MgZn2As2P4 (P-42m)

MgZn2As2P4 was derived from Mg3Sb2P4 (P-43m; itself a randomly generated crystal) by replacing Sb by As, then replacing 66.7% of the Mg by Zn in an ordered pattern.

The geometry is from r2SCAN (our DFT code, 500 eV cutoff) under symmetry constraints. Values from LDA (VASP), the machine-learned potential PET-MAD-S 1.6 and PBE (our DFT code) follow a separate relaxation.

Computing times, on virtual CPUs of a shared Intel Xeon (Granite Rapids) server
Method | k-points | One run
r2SCAN (our DFT code) | 6×6×6 | 3.4 min on 1 CPU
r2SCAN (VASP) | 6×6×6 | not given
LDA (VASP) | 6×6×6 | not given
PBE (our DFT code) | 6×6×6 | 34 s on 1 CPU
r2SCAN (our DFT code, second run) | 6×6×6 | 52 s on 1 CPU
PET-MAD-S 1.6 | n/a | under 1 s on 1 CPU
One run is the wall time to compute the 9-atom cell from scratch, at fixed geometry with those k-points, plus any analysis of its bands, orbitals and charges, which differs between methods.

The density of states is a broadened average over interpolated bands, and can be 20% or more from the value at the Fermi level itself. The formation energy's elemental references include orthorhombic P.

The crystal is tetragonal, P-42m (No. 111), with a = 5.711 Å, c = 5.796 Å. Its sites are Zn 2e (0, 1/2, 0); Mg 1c (0, 0, 1/2); P 4n (0.257, 0.257, 0.240); As 1a (0, 0, 0), 1b (1/2, 1/2, 1/2).

At 0 K, PET-MAD-S 1.6 finds it unstable, with imaginary vibration at the zone centre (down to 90i cm⁻¹).

Formation energy (eV/atom): r2SCAN gives 0.007, LDA gives 0.046, PET-MAD-S 1.6 gives 0.015, PBE gives 0.016
Volume per atom (Å³): r2SCAN gives 21.01, LDA gives 20.32, PET-MAD-S 1.6 gives 20.60, PBE gives 21.55
Density of states within 0.4 eV of E_F (states/eV per atom): r2SCAN gives 0.23, LDA gives 0.25, PBE gives 0.25

It has no band gap in r2SCAN, and the states at the Fermi level are mainly P p and As p.